Relaxed point defects in OsMg11Cs12Cl36 (P-31m)

Each is one defect in a periodic cell, named by the atoms that it adds and removes. Nearby atoms may have rearranged, and its site needn't be the most stable one. Unless it was free, the lattice is the bulk crystal's, which may come from another functional.

One Cl vacancy (Cl35Cs12Mg11Os, charge +1), relaxed in r2SCAN+rVV10:
59
Lattice="0 0 -12.1762 -6.219 -10.7716 0 -12.438 0 0" pbc="T T T"
Cl -10.472 -0.002 -10.767
Cl -7.18 -9.077 -10.73
Cl -13.423 -8.877 -10.656
Cl -10.471 -7.184 -10.654
Cs -4.147 -7.18 -10.679
Cl -13.417 -5.476 -10.655
Cl -7.197 -5.297 -10.656
Cs -10.366 -3.592 -10.681
Cl -4.252 -3.588 -10.655
Cl -7.204 -1.896 -10.656
Cl -13.398 -1.695 -10.732
Cs -4.16 0 -10.648
Mg -12.415 -0.001 -9.239
Mg -12.436 -7.176 -9.133
Mg -6.217 -3.597 -9.134
Cs -8.243 -0.002 -7.765
Cs -8.305 -7.148 -7.673
Cs -14.524 -3.625 -7.673
Cl -2.046 0.001 -7.7
Cl -17.68 -9.117 -7.582
Cl -11.458 -8.885 -7.611
Cl -14.414 -7.192 -7.619
Cl -11.464 -5.48 -7.602
Cl -5.244 -5.292 -7.603
Cl -8.195 -3.581 -7.62
Cl -5.239 -1.888 -7.612
Cl -11.462 -1.657 -7.586
Mg -0.208 -0.001 -6.229
Mg -12.455 -7.197 -6.094
Mg -6.236 -3.575 -6.095
Cl -13.494 -8.888 -4.569
Cl -10.478 -7.253 -4.571
Cs -4.089 -7.031 -4.577
Cl -13.392 -5.469 -4.568
Cl -7.171 -5.303 -4.569
Cs -10.306 -3.742 -4.577
Cl -4.26 -3.516 -4.572
Cl -7.275 -1.883 -4.571
Cs -4.229 0.001 -4.574
Cl -6.919 -9.126 -4.525
Cl -13.136 -1.644 -4.523
Mg -12.451 -7.198 -3.043
Mg -6.232 -3.574 -3.044
Mg -6.421 -10.77 -2.807
Cl -17.658 -9.112 -1.475
Cl -11.454 -8.885 -1.523
Cl -14.41 -7.188 -1.52
Cl -11.457 -5.482 -1.536
Cl -5.238 -5.29 -1.536
Cl -8.191 -3.585 -1.521
Cl -5.235 -1.887 -1.524
Cl -11.439 -1.658 -1.476
Cs -8.292 -7.165 -1.447
Cs -14.51 -3.606 -1.449
Cs -8.248 -0.001 -1.386
Cl -2.056 0.001 -1.345
Mg -12.433 -7.175 -0.004
Mg -6.215 -3.597 -0.004
Os -0.005 0.001 -0.001

One Cl vacancy (Cl35Cs12Mg11Os, charge -1), loosely relaxed in r2SCAN+rVV10:
59
Lattice="0 0 -12.1762 -6.219 -10.7716 0 -12.438 0 0" pbc="T T T"
Mg -12.504 -7.178 -12.174
Mg -6.287 -3.594 -12.172
Os -12.367 0 -11.904
Cs -4.032 -0.002 -10.836
Cl -7.306 -8.997 -10.712
Cs -4.248 -7.288 -10.71
Cl -10.529 -7.154 -10.67
Cl -4.312 -3.621 -10.669
Cs -10.464 -3.486 -10.712
Cl -1.085 -1.776 -10.713
Cl -13.46 -8.895 -10.62
Cl -13.489 -5.501 -10.645
Cl -7.273 -5.272 -10.642
Cl -7.24 -1.876 -10.62
Mg -12.167 -0.004 -9.361
Mg -12.451 -7.171 -9.129
Mg -6.234 -3.602 -9.127
Cl -17.5 -9.091 -7.677
Cs -8.233 -7.245 -7.692
Cs -14.452 -3.531 -7.692
Cl -11.28 -1.684 -7.674
Cl -1.794 -0.003 -7.659
Cl -11.423 -8.865 -7.619
Cl -14.378 -7.157 -7.586
Cl -11.425 -5.473 -7.615
Cl -5.206 -5.299 -7.614
Cl -8.16 -3.614 -7.583
Cl -5.203 -1.91 -7.617
Cs -8.178 -0.002 -7.511
Mg -12.408 -7.163 -6.084
Mg -6.19 -3.609 -6.081
Mg -12.323 -0.002 -6.111
Cs -4.106 0 -4.705
Cl -7.092 -9.051 -4.613
Cl -13.405 -8.875 -4.575
Cl -13.411 -5.468 -4.572
Cl -7.191 -5.306 -4.57
Cl -7.184 -1.896 -4.575
Cl -13.309 -1.724 -4.613
Cs -16.562 -7.184 -4.541
Cl -10.465 -7.179 -4.544
Cs -10.342 -3.589 -4.541
Cl -4.247 -3.596 -4.542
Cl -10.435 -0.002 -4.449
Mg -12.462 -7.172 -3.039
Mg -6.245 -3.601 -3.037
Mg -0.054 -0.002 -2.878
Cl -2.212 0.001 -1.822
Cl -11.554 -8.883 -1.511
Cs -8.309 -7.285 -1.477
Cl -14.457 -7.149 -1.536
Cl -11.496 -5.478 -1.513
Cl -5.279 -5.296 -1.51
Cl -8.239 -3.624 -1.534
Cs -2.088 -3.487 -1.476
Cl -5.336 -1.889 -1.51
Cl -5.299 -9.102 -1.32
Cl -11.514 -1.671 -1.316
Cs -8.456 -0.001 -1.326

One Mg vacancy (Cl36Cs12Mg10Os, charge -2), relaxed in r2SCAN+rVV10:
59
Lattice="0 0 -12.1762 -6.219 -10.7716 0 -12.438 0 0" pbc="T T T"
Cs -4.242 -7.04 -10.774
Cs -10.196 -3.578 -10.776
Cs -4.22 -0.153 -10.775
Cl -16.708 -10.749 -10.736
Cl -7.215 -9.094 -10.735
Cl -13.455 -8.851 -10.653
Cl -10.482 -7.226 -10.653
Cl -13.376 -5.465 -10.653
Cl -13.394 -1.699 -10.735
Cl -7.29 -5.438 -10.496
Cl -4.084 -3.593 -10.498
Cl -7.285 -1.739 -10.497
Mg -6.22 -3.589 -9.377
Mg 0 0 -9.214
Mg -12.438 -7.181 -9.137
Cl -8.17 -10.762 -7.637
Cl -17.672 -9.088 -7.637
Cl -11.453 -8.877 -7.61
Cl -14.399 -7.187 -7.611
Cs -8.258 -7.127 -7.612
Cl -11.462 -5.48 -7.61
Cl -5.235 -5.295 -7.598
Cl -8.186 -3.591 -7.599
Cs -2.137 -3.589 -7.613
Cl -5.236 -1.887 -7.6
Cl -11.472 -1.695 -7.636
Cs -8.262 -0.057 -7.612
Mg -12.438 -7.181 -6.089
Mg -6.219 -3.591 -6.09
Mg -0.001 0 -6.09
Cl -13.424 -8.876 -4.568
Cl -10.478 -7.186 -4.568
Cs -4.181 -7.126 -4.567
Cl -13.414 -5.48 -4.568
Cl -7.204 -5.293 -4.581
Cs -10.302 -3.587 -4.568
Cl -4.252 -3.59 -4.581
Cl -7.203 -1.886 -4.582
Cs -4.177 -0.056 -4.568
Cl -16.707 -10.76 -4.543
Cl -7.205 -9.087 -4.544
Cl -13.405 -1.694 -4.543
Mg -6.22 -10.77 -2.966
Mg -12.439 -7.181 -3.041
Mg -6.22 -3.589 -2.803
Cl -5.15 -5.437 -1.682
Cl -8.357 -3.591 -1.684
Cl -5.155 -1.738 -1.683
Cl -11.421 -8.851 -1.525
Cl -14.394 -7.226 -1.525
Cl -11.499 -5.465 -1.526
Cl -8.17 -10.747 -1.444
Cl -17.664 -9.093 -1.445
Cs -8.197 -7.039 -1.404
Cs -2.244 -3.577 -1.405
Cl -11.483 -1.698 -1.445
Cs -8.22 -0.152 -1.405
Mg -12.438 -7.181 -0.001
Os -0.001 0.001 -0.002

One Os vacancy (Cl36Cs12Mg11, charge -2), relaxed in r2SCAN+rVV10:
59
Lattice="0 0 -12.1762 -6.219 -10.7716 0 -12.438 0 0" pbc="T T T"
Cs -10.18 -10.77 -10.767
Cs -4.238 -7.339 -10.769
Cs -10.457 -3.429 -10.768
Cl -13.377 -8.895 -10.654
Cl -10.484 -7.135 -10.654
Cl -13.454 -5.509 -10.653
Cl -7.235 -5.259 -10.654
Cl -4.264 -3.633 -10.654
Cl -7.157 -1.874 -10.654
Cl -7.284 -8.927 -10.51
Cl -1.064 -1.843 -10.509
Cl -10.308 0.001 -10.509
Mg -6.218 -10.77 -9.378
Mg -12.438 -7.18 -9.137
Mg -6.218 -3.59 -9.137
Cl -5.237 -9.07 -7.603
Cl -11.463 -8.881 -7.611
Cl -14.398 -7.174 -7.61
Cs -8.262 -7.233 -7.617
Cl -11.452 -5.486 -7.61
Cl -5.233 -5.285 -7.61
Cl -8.179 -3.597 -7.611
Cs -2.043 -3.539 -7.616
Cl -5.244 -1.889 -7.61
Cl -11.455 -1.701 -7.601
Cs -8.351 0 -7.616
Cl -1.965 0.001 -7.602
Mg -12.437 -7.181 -6.088
Mg -6.219 -3.59 -6.088
Mg 0 0 -6.09
Cs -10.305 -10.77 -4.562
Cl -7.202 -9.07 -4.578
Cl -13.413 -8.881 -4.566
Cl -10.477 -7.174 -4.566
Cs -4.175 -7.231 -4.563
Cl -13.423 -5.486 -4.567
Cl -7.205 -5.285 -4.566
Cl -4.258 -3.596 -4.566
Cs -10.395 -3.538 -4.562
Cl -7.194 -1.889 -4.567
Cl -0.982 -1.701 -4.578
Cl -10.472 0.001 -4.579
Mg -12.438 -7.18 -3.04
Mg -6.219 -3.59 -3.04
Mg -6.22 -10.769 -2.802
Cl -8.349 -10.769 -1.671
Cl -5.155 -8.925 -1.672
Cl -11.373 -1.842 -1.671
Cl -11.5 -8.894 -1.522
Cl -14.393 -7.135 -1.523
Cl -11.422 -5.509 -1.523
Cl -5.203 -5.26 -1.523
Cl -8.173 -3.634 -1.523
Cl -5.28 -1.874 -1.524
Cs -14.695 -10.77 -1.412
Cs -8.2 -7.339 -1.411
Cs -1.981 -3.429 -1.41
Mg -12.438 -7.179 0
Mg -6.218 -3.589 0

One interstitial Cl atom (Cl37Cs12Mg11Os, charge -1), loosely relaxed in r2SCAN+rVV10:
61
Lattice="0 0 -12.1762 -6.219 -10.7716 0 -12.438 0 0" pbc="T T T"
Cl -6.217 -0.006 -12.175
Cl -10.806 -7.353 -10.77
Cs -4.324 -6.995 -10.785
Cs -10.546 -3.776 -10.803
Cl -4.572 -3.413 -10.754
Cl -10.449 0 -10.809
Cl -7.133 -9.075 -10.705
Cl -13.35 -1.692 -10.706
Cl -7.47 -5.515 -10.476
Cl -13.699 -5.246 -10.469
Cl -13.932 -8.708 -10.309
Cl -7.709 -2.07 -10.299
Cs -3.8 -0.002 -10.181
Mg -18.52 -10.77 -9.219
Mg -12.701 -6.994 -9.166
Mg -6.473 -3.776 -9.153
Cl -11.559 -8.817 -7.667
Cl -11.502 -5.428 -7.682
Cl -5.282 -5.35 -7.672
Cl -17.651 -9.077 -7.632
Cs -8.334 -7.23 -7.587
Cs -2.111 -3.545 -7.563
Cl -5.339 -1.961 -7.65
Cl -11.433 -1.693 -7.633
Cl -1.903 -0.001 -7.572
Cs -8.282 -0.002 -7.499
Cl -14.492 -7.067 -7.416
Cl -8.268 -3.712 -7.413
Mg -6.217 -10.77 -6.09
Mg -12.436 -7.122 -6.096
Mg -6.216 -3.662 -6.086
Cl -10.382 -7.071 -4.774
Cl -4.164 -3.713 -4.759
Cs -4.15 -0.004 -4.685
Cl -16.75 -10.77 -4.61
Cs -16.536 -7.228 -4.59
Cs -10.323 -3.546 -4.617
Cl -7.218 -9.076 -4.548
Cl -13.315 -8.817 -4.527
Cl -13.371 -5.429 -4.509
Cl -7.151 -5.352 -4.501
Cl -7.093 -1.961 -4.522
Cl -0.999 -1.692 -4.545
Mg -6.35 -10.768 -2.96
Mg -12.174 -6.997 -3.026
Mg -5.962 -3.776 -3.02
Cs -8.628 -0.002 -1.995
Cl -10.948 -8.714 -1.882
Cl -4.724 -2.07 -1.875
Cl -4.967 -5.518 -1.699
Cl -11.174 -5.252 -1.718
Cl -5.298 -9.074 -1.472
Cl -11.521 -1.691 -1.473
Cl -8.203 -10.767 -1.371
Cl -14.071 -7.354 -1.423
Cs -8.114 -7 -1.389
Cs -14.324 -3.779 -1.386
Cl -7.86 -3.414 -1.419
Os -6.217 -10.769 -0.002
Mg -12.439 -8.376 -0.007
Mg -6.216 -2.425 0.001

One interstitial Cs atom (Cl36Cs13Mg11Os, charge +1), loosely relaxed in r2SCAN+rVV10:
61
Lattice="0 0 -12.1762 -6.219 -10.7716 0 -12.438 0 0" pbc="T T T"
Mg -12.582 -6.945 -12.154
Os -12.206 -0.002 -12.155
Cl -7.014 -9.064 -10.776
Cl -13.232 -1.712 -10.774
Cl -10.207 -0.002 -10.761
Cl -13.517 -8.709 -10.669
Cs -16.593 -7.204 -10.715
Cl -10.581 -7.008 -10.676
Cl -7.327 -5.501 -10.706
Cl -13.547 -5.271 -10.669
Cl -4.36 -3.763 -10.702
Cs -10.372 -3.57 -10.717
Cl -7.295 -2.063 -10.7
Cs -4.17 -0.001 -10.685
Mg -12.153 -0.001 -9.306
Mg -12.573 -6.952 -9.19
Mg -6.361 -3.835 -9.221
Cl -7.934 -10.766 -7.946
Cl -11.573 -8.693 -7.862
Cl -5.369 -2.094 -7.904
Cl -17.566 -9.069 -7.652
Cs -8.302 -7.186 -7.669
Cs -2.08 -3.594 -7.668
Cl -11.352 -1.706 -7.65
Cs -8.294 -0.003 -7.706
Cl -14.468 -7.096 -7.595
Cl -11.505 -5.388 -7.591
Cl -5.289 -5.393 -7.616
Cl -8.255 -3.688 -7.622
Mg -18.558 -10.77 -6.153
Cs -4.106 -0.045 -6.177
Mg -12.483 -7.119 -6.116
Mg -6.271 -3.663 -6.144
Cl -7.237 -9.134 -4.594
Cl -13.343 -8.909 -4.588
Cl -10.495 -7.275 -4.583
Cs -4.146 -7.179 -4.61
Cl -13.44 -5.449 -4.589
Cl -7.221 -5.324 -4.608
Cs -10.368 -3.592 -4.608
Cl -4.276 -3.497 -4.618
Cl -7.127 -1.864 -4.621
Cl -1.023 -1.635 -4.596
Cl -10.435 -0.001 -4.585
Mg -12.49 -7.115 -3.058
Mg -6.264 -3.648 -3.086
Cs -10.299 -10.725 -3.013
Mg -12.327 -0.001 -3.011
Cl -14.477 -7.086 -1.58
Cl -11.506 -5.386 -1.585
Cl -5.282 -5.378 -1.612
Cl -8.249 -3.676 -1.606
Cl -17.575 -9.069 -1.495
Cs -8.296 -7.178 -1.523
Cs -2.08 -3.587 -1.521
Cl -11.353 -1.705 -1.496
Cs -8.319 -0.001 -1.516
Cl -11.603 -8.69 -1.298
Cl -5.363 -2.07 -1.342
Cl -1.713 -0.005 -1.261
Mg -6.351 -3.813 -0.01

One interstitial Mg atom (Cl36Cs12Mg12Os, charge +2), loosely relaxed in r2SCAN+rVV10:
61
Lattice="0 0 -12.1762 -6.219 -10.7716 0 -12.438 0 0" pbc="T T T"
Os -18.56 -10.716 -12.173
Mg -15.479 -8.941 -12.173
Cl -16.527 -10.638 -10.846
Cl -7.12 -9.017 -10.761
Cl -13.355 -1.627 -10.775
Cl -13.58 -8.93 -10.744
Cl -13.473 -5.522 -10.686
Cl -7.237 -1.829 -10.724
Cl -10.529 -7.22 -10.619
Cl -7.264 -5.232 -10.623
Cs -10.379 -3.575 -10.639
Cl -4.282 -3.52 -10.621
Cs -4.116 -0.011 -10.645
Cs -4.338 -6.877 -10.229
Mg -6.329 -10.709 -9.175
Mg -12.454 -7.075 -9.085
Mg -6.293 -3.475 -9.133
Cl -11.532 -8.86 -7.674
Cl -11.472 -1.626 -7.728
Cl -8.212 -10.724 -7.603
Cl -5.262 -9.055 -7.639
Cl -14.434 -7.166 -7.62
Cl -11.502 -5.429 -7.575
Cl -5.274 -5.238 -7.593
Cl -8.218 -3.551 -7.601
Cl -5.264 -1.848 -7.601
Cs -8.338 -7.15 -7.545
Cs -2.091 -3.54 -7.541
Cs -8.305 -0.013 -7.489
Mg -12.459 -7.194 -6.087
Mg -6.225 -3.594 -6.089
Mg -0.001 -0.001 -6.087
Cs -4.163 -7.187 -4.685
Cl -13.422 -8.918 -4.553
Cl -10.451 -7.246 -4.601
Cl -7.184 -5.342 -4.578
Cs -10.36 -3.648 -4.633
Cl -4.233 -3.634 -4.578
Cl -7.174 -1.948 -4.585
Cl -13.392 -1.753 -4.573
Cs -4.111 -0.041 -4.637
Cl -13.44 -5.559 -4.5
Cl -10.473 -0.031 -4.535
Cl -7.142 -9.123 -4.444
Mg -12.35 -7.249 -3.09
Mg -6.155 -3.712 -3.046
Mg -12.438 -0.131 -3
Cs -8.123 -0.319 -1.949
Cl -11.517 -5.508 -1.555
Cl -8.163 -3.674 -1.557
Cl -5.188 -1.949 -1.558
Cl -11.517 -8.91 -1.491
Cs -8.284 -7.201 -1.537
Cl -5.2 -5.353 -1.454
Cs -2.067 -3.562 -1.532
Cl -8.084 -10.754 -1.399
Cl -14.521 -7.302 -1.428
Cl -11.366 -1.658 -1.411
Cl -17.473 -8.997 -1.324
Mg -12.361 -7.139 0
Mg -6.223 -3.593 -0.002

One interstitial Mg atom (Cl36Cs12Mg12Os, charge +1, atomic moments summing to 0.4 μB), loosely relaxed in r2SCAN+rVV10:
61
Lattice="0 0 -12.1762 -6.219 -10.7716 0 -12.438 0 0" pbc="T T T"
Mg -15.532 -8.98 -12.169
Mg -12.359 -7.139 -12.173
Cl -0.969 -1.666 -10.751
Cs -10.335 -10.751 -10.669
Cl -7.16 -9.05 -10.745
Cl -13.453 -5.498 -10.671
Cs -10.388 -3.571 -10.66
Cl -7.23 -1.823 -10.728
Cl -10.472 -0.026 -10.687
Cl -13.393 -8.881 -10.63
Cl -10.462 -7.16 -10.629
Cl -7.264 -5.216 -10.618
Cl -4.286 -3.507 -10.617
Cs -4.349 -6.865 -10.164
Mg -6.29 -10.751 -9.176
Mg -12.424 -7.112 -9.105
Mg -6.291 -3.467 -9.133
Cl -11.49 -1.675 -7.651
Cs -14.525 -10.759 -7.557
Cl -8.218 -10.751 -7.623
Cl -5.268 -9.071 -7.611
Cl -11.473 -8.856 -7.625
Cl -14.406 -7.164 -7.594
Cs -8.327 -7.157 -7.556
Cl -11.469 -5.435 -7.59
Cl -5.279 -5.224 -7.563
Cs -2.084 -3.558 -7.558
Cl -8.218 -3.548 -7.603
Cl -5.261 -1.842 -7.603
Mg -12.428 -7.175 -6.086
Mg -6.221 -3.594 -6.09
Mg -0.028 -0.016 -6.088
Cl -13.406 -8.896 -4.58
Cs -16.581 -7.202 -4.619
Cl -10.442 -7.214 -4.581
Cl -7.18 -5.345 -4.576
Cs -10.363 -3.633 -4.619
Cl -4.225 -3.636 -4.576
Cl -7.163 -1.962 -4.619
Cl -13.42 -1.74 -4.553
Cl -10.489 -0.028 -4.569
Cs -4.122 -0.026 -4.619
Cl -7.192 -9.112 -4.524
Cl -13.408 -5.511 -4.545
Mg -12.372 -7.208 -3.066
Mg -6.148 -3.715 -3.047
Mg -12.452 -0.072 -2.999
Cs -8.123 -0.333 -2.021
Cl -8.149 -3.683 -1.563
Cl -5.182 -1.956 -1.564
Cl -5.247 -9.062 -1.486
Cl -11.486 -8.905 -1.502
Cl -14.39 -7.171 -1.536
Cs -8.283 -7.212 -1.516
Cl -11.436 -5.484 -1.543
Cl -5.193 -5.349 -1.451
Cs -14.48 -3.578 -1.509
Cl -11.418 -1.68 -1.43
Cl -1.926 -0.003 -1.426
Os -18.632 -10.758 0.001
Mg -6.218 -3.588 -0.002

One interstitial Os atom (Cl36Cs12Mg11Os2, charge +1, atomic moments summing to 0.9 μB), loosely relaxed in r2SCAN+rVV10:
61
Lattice="0 0 -12.1762 -6.219 -10.7716 0 -12.438 0 0" pbc="T T T"
Cl -7.238 -9.077 -10.759
Cl -1.019 -1.695 -10.759
Cl -13.461 -8.892 -10.67
Cs -4.207 -7.188 -10.684
Cl -13.474 -5.488 -10.684
Cl -7.257 -5.28 -10.681
Cs -10.425 -3.583 -10.686
Cl -7.242 -1.878 -10.671
Cl -10.515 0 -10.741
Cs -4.13 0.001 -10.712
Cl -10.528 -7.224 -10.578
Cl -4.309 -3.546 -10.578
Mg -12.546 -7.175 -9.161
Mg -6.326 -3.592 -9.158
Mg -0.085 0 -9.217
Cs -14.868 -10.77 -8.006
Cl -5.323 -9.05 -7.657
Cl -11.542 -1.721 -7.658
Cl -14.421 -7.246 -7.596
Cs -8.288 -7.187 -7.588
Cl -11.471 -5.573 -7.62
Cl -5.251 -5.198 -7.621
Cs -14.504 -3.585 -7.589
Cl -8.202 -3.524 -7.594
Cl -1.995 0.001 -7.606
Cl -11.477 -9.043 -7.521
Cl -5.258 -1.729 -7.519
Mg -12.44 -7.219 -6.09
Mg -6.22 -3.553 -6.089
Os -6.22 0 -6.089
Mg -0.001 0 -6.091
Cl -13.402 -9.042 -4.66
Cl -7.183 -1.729 -4.658
Cl -10.457 -7.248 -4.586
Cs -4.155 -7.186 -4.591
Cl -13.408 -5.574 -4.558
Cl -7.189 -5.199 -4.559
Cs -10.372 -3.585 -4.592
Cl -4.238 -3.526 -4.584
Cl -10.444 -0.001 -4.577
Cl -7.116 -9.051 -4.525
Cl -13.335 -1.722 -4.525
Cs -3.79 -0.001 -4.175
Mg -12.334 -7.181 -3.021
Mg -6.113 -3.596 -3.019
Mg -12.354 0 -2.965
Cl -14.35 -7.227 -1.601
Cl -8.131 -3.547 -1.601
Cl -11.417 -8.894 -1.509
Cs -8.233 -7.189 -1.495
Cl -11.402 -5.492 -1.498
Cl -5.185 -5.283 -1.495
Cs -14.451 -3.584 -1.497
Cl -5.198 -1.88 -1.509
Cs -8.31 -0.001 -1.468
Cl -17.64 -9.077 -1.423
Cl -11.421 -1.695 -1.423
Cl -1.924 0 -1.441
Mg -12.438 -7.195 -0.002
Mg -6.22 -3.577 -0.001
Os -0.001 0 -0.003

Cl in place of one Cs atom (Cl37Cs11Mg11Os, charge -2), loosely relaxed in r2SCAN+rVV10:
60
Lattice="0 0 -12.1762 -6.219 -10.7716 0 -12.438 0 0" pbc="T T T"
Mg -12.465 -7.142 -12.141
Mg -6.225 -3.645 -12.142
Cl -1.178 -1.729 -10.962
Cl -7.377 -9.095 -10.835
Cl -10.696 -0.009 -10.757
Cl -13.474 -8.832 -10.664
Cl -7.213 -5.387 -10.673
Cs -10.385 -3.528 -10.65
Cl -7.249 -1.99 -10.654
Cs -4.322 -0.017 -10.68
Cl -10.523 -7.139 -10.611
Cl -13.46 -5.443 -10.633
Cl -4.291 -3.68 -10.605
Cs -16.636 -7.305 -10.492
Mg -0.313 -0.07 -9.252
Mg -12.513 -7.174 -9.091
Mg -6.301 -3.674 -9.099
Cl -11.81 -1.947 -8.001
Cl -2.322 -0.061 -7.925
Cl -5.479 -9.189 -7.653
Cl -11.545 -8.852 -7.588
Cl -14.46 -7.125 -7.571
Cl -11.508 -5.467 -7.581
Cl -5.262 -5.37 -7.562
Cl -8.219 -3.875 -7.592
Cs -2.219 -3.586 -7.568
Cl -5.353 -1.966 -7.619
Cs -8.367 -7.336 -7.483
Cl -8.859 -0.519 -7.113
Mg -11.019 -0.326 -6.373
Mg -12.495 -7.171 -6.069
Mg -6.293 -3.568 -6.07
Cl -12.979 -1.44 -4.879
Cs -10.267 -10.731 -4.815
Cs -4.144 -7.126 -4.644
Cs -10.231 -3.554 -4.642
Cl -4.207 -3.561 -4.56
Cl -13.383 -8.809 -4.495
Cl -10.481 -7.098 -4.544
Cl -13.403 -5.396 -4.533
Cl -7.154 -5.281 -4.507
Cl -7.119 -1.898 -4.452
Cl -7.249 -8.83 -4.382
Cl -16.489 -10.465 -4.154
Mg -6.23 -10.584 -3.08
Mg -12.44 -7.135 -3.02
Mg -6.168 -3.576 -3.008
Cs -2.055 -3.55 -1.597
Cl -2.036 -0.017 -1.619
Cl -11.47 -8.839 -1.488
Cs -8.31 -7.191 -1.499
Cl -14.414 -7.122 -1.503
Cl -11.456 -5.44 -1.488
Cl -5.199 -5.294 -1.511
Cl -8.175 -3.622 -1.507
Cl -11.51 -1.651 -1.51
Cs -14.543 -10.76 -1.352
Cl -5.22 -1.906 -1.447
Cl -5.283 -8.971 -1.327
Os -6.347 -10.759 -0.095

Cl in place of one Mg atom (Cl37Cs12Mg10Os, charge -1), loosely relaxed in r2SCAN+rVV10:
60
Lattice="0 0 -12.1762 -6.219 -10.7716 0 -12.438 0 0" pbc="T T T"
Cl -16.737 -10.702 -10.812
Cl -7.2 -9.012 -10.783
Cs -10.337 -3.66 -10.845
Cl -0.994 -1.631 -10.824
Cs -10.388 -10.75 -10.682
Cl -10.475 -7.196 -10.661
Cl -13.413 -5.486 -10.67
Cl -7.211 -5.284 -10.664
Cl -7.245 -1.885 -10.665
Cl -13.435 -8.879 -10.634
Cs -4.16 -7.168 -10.631
Cl -4.287 -3.572 -10.644
Mg -12.425 -7.173 -9.12
Mg -6.296 -3.573 -9.122
Mg -6.311 -10.634 -9.042
Cl -11.228 -1.761 -8.29
Cl -8.383 -10.745 -7.89
Cs -2.172 -3.596 -7.85
Cl -5.195 -8.946 -7.789
Cl -11.505 -8.867 -7.598
Cl -14.403 -7.136 -7.617
Cl -11.445 -5.464 -7.631
Cl -5.265 -5.265 -7.629
Cl -8.212 -3.611 -7.57
Cl -5.314 -1.86 -7.633
Cs -14.645 -10.729 -7.385
Cs -8.244 -7.28 -7.438
Mg -12.438 -7.118 -6.088
Mg -6.218 -3.571 -6.088
Cl -12.438 -1.893 -6.087
Cs -10.231 -10.727 -4.789
Cs -16.632 -7.28 -4.739
Cl -13.372 -8.866 -4.578
Cl -10.472 -7.134 -4.56
Cl -4.225 -3.609 -4.605
Cl -13.43 -5.465 -4.546
Cl -7.172 -5.265 -4.546
Cl -7.123 -1.86 -4.543
Cl -7.243 -8.945 -4.387
Cl -16.491 -10.745 -4.284
Cs -10.265 -3.596 -4.326
Cl -1.21 -1.759 -3.885
Mg -18.564 -10.632 -3.135
Mg -12.449 -7.172 -3.056
Mg -6.142 -3.573 -3.054
Cs -14.488 -10.75 -1.493
Cl -11.438 -8.878 -1.542
Cl -14.399 -7.197 -1.516
Cs -8.278 -7.168 -1.544
Cl -11.462 -5.486 -1.507
Cl -5.227 -5.285 -1.511
Cl -8.152 -3.572 -1.533
Cl -5.194 -1.885 -1.51
Cl -8.139 -10.701 -1.363
Cl -5.239 -9.011 -1.392
Cl -11.444 -1.63 -1.351
Cs -14.54 -3.66 -1.332
Os -6.219 -10.711 0
Mg -12.437 -7.22 0
Mg -6.22 -3.575 0

Cl in place of one Mg atom (Cl37Cs12Mg10Os, charge -3), relaxed in r2SCAN+rVV10:
60
Lattice="0 0 -12.1762 -6.219 -10.7716 0 -12.438 0 0" pbc="T T T"
Cs -10.075 -3.533 -10.883
Cs -4.344 -0.25 -10.929
Cl -16.724 -10.72 -10.755
Cl -13.398 -1.684 -10.762
Cl -7.231 -9.086 -10.726
Cl -13.477 -8.801 -10.687
Cl -10.484 -7.225 -10.664
Cs -4.247 -7.034 -10.709
Cl -13.354 -5.437 -10.634
Cl -7.303 -5.527 -10.353
Cl -3.96 -3.641 -10.339
Cl -7.58 -1.315 -9.864
Mg -6.307 -3.402 -9.69
Mg -12.434 -7.197 -9.154
Mg -12.426 -0.011 -9.235
Cl -11.461 -1.722 -7.659
Cl -1.929 -0.025 -7.666
Cl -17.648 -9.143 -7.622
Cl -11.448 -8.908 -7.64
Cl -14.371 -7.245 -7.593
Cl -11.448 -5.525 -7.623
Cl -5.208 -2 -7.591
Cs -8.211 -7.153 -7.54
Cl -5.136 -5.494 -7.534
Cl -8.152 -3.689 -7.544
Cs -2.141 -3.652 -7.526
Cs -8.277 -0.056 -7.111
Mg -12.411 -7.22 -6.092
Mg -6.137 -3.772 -6.085
Mg -12.43 -0.044 -6.096
Cs -10.305 -3.644 -4.862
Cs -4.129 -0.087 -4.921
Cl -4.124 -3.691 -4.669
Cl -7.2 -9.132 -4.563
Cl -10.465 -7.223 -4.566
Cs -4.18 -7.133 -4.581
Cl -13.389 -5.518 -4.585
Cl -7.184 -5.463 -4.639
Cl -13.383 -8.901 -4.518
Cl -7.134 -2.018 -4.529
Cl -13.384 -1.725 -4.542
Cl -10.495 -0.023 -4.495
Mg -12.426 -7.181 -3.027
Mg -0.014 -0.005 -2.953
Mg -6.288 -3.444 -2.443
Cl -8.704 -3.753 -2.07
Cl -4.809 -1.495 -2.135
Cl -5.134 -5.452 -1.744
Cl -17.652 -9.075 -1.453
Cl -11.416 -8.817 -1.505
Cl -14.411 -7.239 -1.539
Cl -11.564 -5.448 -1.523
Cs -2.242 -3.58 -1.451
Cl -8.159 -10.709 -1.449
Cs -8.189 -7.046 -1.44
Cl -11.489 -1.677 -1.432
Cs -8.183 -0.207 -1.362
Os -6.225 -10.741 -0.007
Mg -12.454 -7.15 0
Cl -6.548 -2.892 -0.011
